Monoclinic FrInS2 from first principles

This crystal was built from FrGaS2 (C2/c; itself a constructed crystal) by replacing Ga by In.

The geometry is from r2SCAN (our DFT code, 500 eV cutoff) under symmetry constraints. Values from the hybrid HSE06 (VASP), PBEsol (our DFT code) and the machine-learned potential PET-MAD-S 1.6+D3(BJ) follow a separate relaxation.

Computing times, on virtual CPUs of a shared AMD EPYC server
Method | k-points | One run
r2SCAN (our DFT code) | 4×4×4 | 68 s on 1 CPU
PBEsol (our DFT code) | 4×4×4 | 52 s on 1 CPU
r2SCAN+rVV10 (our DFT code) | 4×4×4 | 34 s on 1 CPU
MS1 (VASP) | 4×4×4 | not given
DD-PBE0 (VASP) | 2×2×3 | not given
HSE06 (VASP) | 3×3×3 | not given
PET-MAD-S 1.6+D3(BJ) | n/a | under 1 s on 1 CPU
One run is the wall time to compute the 8-atom cell from scratch, at fixed geometry with those k-points, plus any analysis of its bands, orbitals and charges, which differs between methods. One run of DD-PBE0 (VASP) leaves out the run for its permittivity. Semilocal runs correct the energies, forces and stresses of HSE06 (VASP) for a coarse k-mesh, and a single run's time leaves them out.

The formation energy's elemental references include the S8 molecule. The HSE06 k-mesh is coarse, which can put its gap about 0.05 eV off.

The crystal is monoclinic, C2/c (No. 15), with a = 8.045 Å, b = 12.368 Å, c = 6.447 Å, β = 115.0°. Its sites are S 8f (0.189, 0.3958, 0.111); In 4e (0, 0.5084, 1/4); Fr 4e (0, 0.1423, 1/4).

At 0 K, r2SCAN finds no imaginary vibration at the zone centre, though PBEsol finds a vibration that is very soft or unstable.

Band gap (eV): r2SCAN gives 2.81, HSE06 gives 3.38, PBEsol gives 2.24
Formation energy (eV/atom): r2SCAN gives −1.134, HSE06 gives −1.005, PBEsol gives −0.915, PET-MAD-S 1.6+D3(BJ) gives −1.174
Volume per atom (Å³): r2SCAN gives 36.32, HSE06 gives 37.68, PBEsol gives 34.83, PET-MAD-S 1.6+D3(BJ) gives 35.08
Mean static permittivity: r2SCAN gives 8.7, PBEsol gives 9.5
Bulk modulus (GPa): PET-MAD-S 1.6+D3(BJ) gives 17
Harmonic-mean electron mass (m_e): r2SCAN gives 0.307, HSE06 gives 0.301, PBEsol gives 0.276
Harmonic-mean hole mass (m_e): r2SCAN gives 1.47, HSE06 gives 1.54, PBEsol gives 1.26

In r2SCAN the gap is nearly direct; the valence edge is mainly S p.